Relaxed structures from a DFT study of these cases:
- bulk tetragonal (P4mm) PbTiO3; stress-free
- bulk cubic perovskite SrRuO3; stress-free
- a shorted capacitor of tetragonal (P4mm) PbTiO3 (001) between RuO2-ended SrRuO3(001) electrodes; 17 cation planes thick, ending in PbO, cubic perovskite SrRuO3 strained to fit the film, abrupt single-domain model

They can include metastable forms, forms that only their symmetry keeps from distorting, and reference structures, such as a clean host or a free molecule. Many lattices were held, and may come from another functional. Learned potentials proposed many of the starting structures, and made any amorphous part.

A periodic stack of film and electrode (36 O, 8 Pb, 4 Ru, 4 Sr and 8 Ti atoms), relaxed in r2SCAN+rVV10 with its third lattice vector free:
60
Lattice="3.8785 0 0 0 3.8785 0 0 0 48.2047" pbc="T T T"
Pb 0 0 0.116
O 1.939 0 1.849
O 0 1.939 1.849
Ti 1.939 1.939 2.019
O 1.939 1.939 3.869
Pb 0 0 4.104
O 1.939 0 5.858
O 0 1.939 5.858
Ti 1.939 1.939 6.049
O 1.939 1.939 7.894
Pb 0 0 8.123
O 1.939 0 9.882
O 0 1.939 9.882
Ti 1.939 1.939 10.075
O 1.939 1.939 11.919
Pb 0 0 12.147
O 1.939 0 13.906
O 0 1.939 13.906
Ti 1.939 1.939 14.098
O 1.939 1.939 15.943
Pb 0 0 16.171
O 1.939 0 17.929
O 0 1.939 17.929
Ti 1.939 1.939 18.122
O 1.939 1.939 19.966
Pb 0 0 20.194
O 1.939 0 21.951
O 0 1.939 21.951
Ti 1.939 1.939 22.144
O 1.939 1.939 23.987
Pb 0 0 24.215
O 1.939 0 25.971
O 0 1.939 25.971
Ti 1.939 1.939 26.161
O 1.939 1.939 28.005
Pb 0 0 28.235
O 1.939 0 30.015
O 0 1.939 30.015
Ti 1.939 1.939 30.168
O 1.939 1.939 31.983
Sr 0 0 32.21
O 1.939 0 33.96
O 0 1.939 33.96
Ru 1.939 1.939 34.048
O 1.939 1.939 36.028
Sr 0 0 36.099
O 1.939 0 38.03
O 0 1.939 38.03
Ru 1.939 1.939 38.055
O 1.939 1.939 40.04
Sr 0 0 40.077
O 1.939 0 42.036
O 0 1.939 42.036
Ru 1.939 1.939 42.071
O 1.939 1.939 44.043
Sr 0 0 44.127
O 1.939 0 46.022
O 0 1.939 46.022
Ru 1.939 1.939 46.128
O 1.939 1.939 48.086

A periodic stack of film and electrode (36 O, 8 Pb, 4 Ru, 4 Sr and 8 Ti atoms), relaxed in r2SCAN+rVV10 with its third lattice vector free:
60
Lattice="3.8785 0 0 0 3.8785 0 0 0 48.278" pbc="T T T"
Sr 0 0 0.095
O 1.939 0 1.826
O 0 1.939 1.826
Ti 1.939 1.939 2.037
O 1.939 1.939 3.877
Pb 0 0 4.103
O 1.939 0 5.868
O 0 1.939 5.868
Ti 1.939 1.939 6.064
O 1.939 1.939 7.908
Pb 0 0 8.137
O 1.939 0 9.898
O 0 1.939 9.898
Ti 1.939 1.939 10.094
O 1.939 1.939 11.938
Pb 0 0 12.167
O 1.939 0 13.925
O 0 1.939 13.925
Ti 1.939 1.939 14.121
O 1.939 1.939 15.966
Pb 0 0 16.196
O 1.939 0 17.954
O 0 1.939 17.954
Ti 1.939 1.939 18.148
O 1.939 1.939 19.993
Pb 0 0 20.223
O 1.939 0 21.981
O 0 1.939 21.981
Ti 1.939 1.939 22.177
O 1.939 1.939 24.021
Pb 0 0 24.25
O 1.939 0 26.006
O 0 1.939 26.006
Ti 1.939 1.939 26.202
O 1.939 1.939 28.047
Pb 0 0 28.277
O 1.939 0 30.023
O 0 1.939 30.023
Ti 1.939 1.939 30.208
O 1.939 1.939 32.06
Pb 0 0 32.305
O 1.939 0 34.057
O 0 1.939 34.057
Ru 1.939 1.939 34.142
O 1.939 1.939 36.13
Sr 0 0 36.209
O 1.939 0 38.133
O 0 1.939 38.133
Ru 1.939 1.939 38.16
O 1.939 1.939 40.148
Sr 0 0 40.184
O 1.939 0 42.148
O 0 1.939 42.148
Ru 1.939 1.939 42.181
Sr 0 0 44.228
O 1.939 1.939 44.152
O 1.939 0 46.154
O 0 1.939 46.154
Ru 1.939 1.939 46.244
O 1.939 1.939 48.163
